Relaxed structures: GaAs0.3125Sb0.6875/Al0.875Ga0.125As0.4375Sb0.5625 on InP(001)

Each layer is strained to the substrate's lattice, and an alloy is one quasirandom cell.

A superlattice of the two layers (Al22As20Ga26Sb28), relaxed in r2SCAN:
96
Lattice="8.3226 0 0 0 8.3226 0 0 0 36.0856" pbc="T T T"
Ga 0.028 4.182 0.642
Ga 4.137 4.066 0.74
Ga 0.067 8.307 0.805
Ga 4.073 0.067 0.901
Sb 6.277 4.167 2.249
Sb 2.047 4.157 2.283
As 2.038 8.314 2.314
Sb 6.265 0.002 2.364
Ga 1.969 1.991 3.755
Ga 2.071 6.315 3.805
Ga 6.372 2.124 3.865
Ga 6.243 6.208 3.908
Sb 4.137 2.09 5.246
As 0.044 2.088 5.293
As 0.029 6.235 5.257
As 4.126 6.23 5.252
Ga 0.008 8.313 6.63
Ga 0.096 4.175 6.699
Ga 4.16 8.226 6.684
Ga 4.057 4.251 6.754
As 2.066 4.186 8.211
Sb 6.248 4.183 8.238
Sb 2.072 8.311 8.229
Sb 6.255 8.306 8.224
Ga 2.082 2.193 9.686
Ga 2.07 6.141 9.709
Ga 6.238 2.069 9.798
Ga 6.255 6.26 9.829
Sb 0.035 2.089 11.338
Sb 4.123 2.09 11.342
Sb 0.041 6.24 11.34
Sb 4.125 6.236 11.343
Ga 4.177 4.164 12.929
Ga 8.308 4.178 12.905
Ga 0.126 8.311 12.932
Ga 4.035 8.322 12.948
Sb 6.255 8.307 14.396
Sb 2.068 4.175 14.458
Sb 6.257 4.183 14.516
As 2.068 8.302 14.456
Ga 2.019 1.984 15.895
Ga 6.337 2.033 15.995
Ga 2.072 6.327 15.984
Ga 6.247 6.301 16.082
As 0.046 2.03 17.392
Sb 4.145 2.042 17.444
As 0.029 6.29 17.438
As 4.129 6.309 17.435
Al 0.02 4.141 18.718
Al 4.155 4.287 18.84
Al 0.085 0.019 18.863
Al 4.061 8.225 18.993
As 2.032 0.006 20.4
Sb 2.046 4.165 20.38
Sb 6.286 4.16 20.392
Sb 6.276 8.322 20.44
Al 2.073 1.992 21.898
Al 1.969 6.343 21.858
Al 6.24 2.084 22.048
Al 6.384 6.234 22.016
As 0.055 2.071 23.361
As 4.098 2.065 23.362
Sb 4.119 6.249 23.4
As 0.076 6.252 23.423
Al 0.104 0.017 24.774
Al 0.117 4.143 24.765
Ga 4.059 0.106 24.876
Al 4.031 4.033 24.862
As 2.041 0.035 26.305
Sb 6.269 0.048 26.299
As 2.04 4.118 26.309
Sb 6.267 4.111 26.304
Al 1.984 2.079 27.748
Ga 2.069 6.239 27.657
Al 6.234 6.255 27.83
Al 6.366 2.064 27.966
As 0.081 2.056 29.338
Sb 4.11 2.066 29.345
Sb 0.052 6.254 29.346
Sb 4.093 6.264 29.345
Al 0.029 4.033 30.799
Al 0.124 0.117 30.871
Al 4.14 4.159 30.921
Al 4.016 0.011 30.989
Sb 6.268 0.04 32.386
As 2.031 0.054 32.454
Sb 2.041 4.126 32.48
Sb 6.284 4.114 32.458
Al 1.965 6.361 33.878
Al 2.07 1.98 34.024
Al 6.376 6.276 33.969
Al 6.238 2.034 34.107
As 0.022 2.031 35.442
As 4.126 2.015 35.448
As 0.041 6.297 35.403
Sb 4.14 6.282 35.396
